Relaxed crystal structures

BaTeSe3 (Pnma), relaxed in r2SCAN+rVV10:
{"group": "Pnma", "cell": {"a": 7.886, "b": 10.786, "c": 7.036}, "sites": [["Ba", "4c", 0.0969, 0.25, 0.9597], ["Te", "4b", 0, 0, 0.5], ["Se", "4c", 0.5023, 0.25, 0.078], ["Se", "8d", 0.3144, 0.0397, 0.6744]]}

SrTeSe2 (P-421m), relaxed in r2SCAN+rVV10:
{"group": "P-42_1m", "cell": {"a": 7.365, "c": 4.018}, "sites": [["Sr", "2a", 0, 0, 0], ["Te", "2c", 0, 0.5, 0.1098], ["Se", "4e", 0.2005, 0.7005, 0.4992]]}

PbTeSe3 (R3c), relaxed in r2SCAN+rVV10:
{"group": "R3c", "cell": {"a": 7.158, "c": 21.701}, "sites": [["Pb", "6a", 0, 0, 0.295], ["Te", "6a", 0, 0, 0.0116], ["Se", "18b", 0.071, 0.35, 0.0614]]}

SrTeSe3 (Pnma), relaxed in r2SCAN+rVV10:
{"group": "Pnma", "cell": {"a": 8.625, "b": 4.186, "c": 14.919}, "sites": [["Sr", "4c", 0.0916, 0.25, 0.1744], ["Te", "4c", 0.3311, 0.25, 0.9357], ["Se", "4c", 0.1867, 0.25, 0.7819], ["Se", "4c", 0.3603, 0.25, 0.4996], ["Se", "4c", 0.471, 0.25, 0.1231]]}

TeSe3 (P3121), relaxed in r2SCAN+rVV10:
{"group": "P3_121", "cell": {"a": 4.325, "c": 21.065}, "sites": [["Te", "3a", 0.2766, 0, "1/3"], ["Se", "3b", 0.2246, 0, "5/6"], ["Se", "6c", 1.011, 0.2318, 0.4201]]}

Si2TeSe3 (P42nm), relaxed in r2SCAN+rVV10:
{"group": "P4_2nm", "cell": {"a": 5.163, "c": 11.874}, "sites": [["Si", "4c", 0.2555, 0.2555, 0], ["Te", "2a", 0, 0, 0.1418], ["Se", "2a", 0, 0, 0.6199], ["Se", "4b", 0, 0.5, 0.8784]]}

SrTeSe3 (P212121), relaxed in r2SCAN+rVV10:
{"group": "P2_12_12_1", "cell": {"a": 8.633, "b": 4.284, "c": 14.88}, "sites": [["Sr", "4a", 0.0914, 0.2426, 0.4214], ["Te", "4a", 0.3362, 0.3275, 0.1818], ["Se", "4a", 0.1887, 0.2609, 0.0311], ["Se", "4a", 0.3594, 0.2687, 0.7489], ["Se", "4a", 0.4694, 0.2448, 0.3786]]}
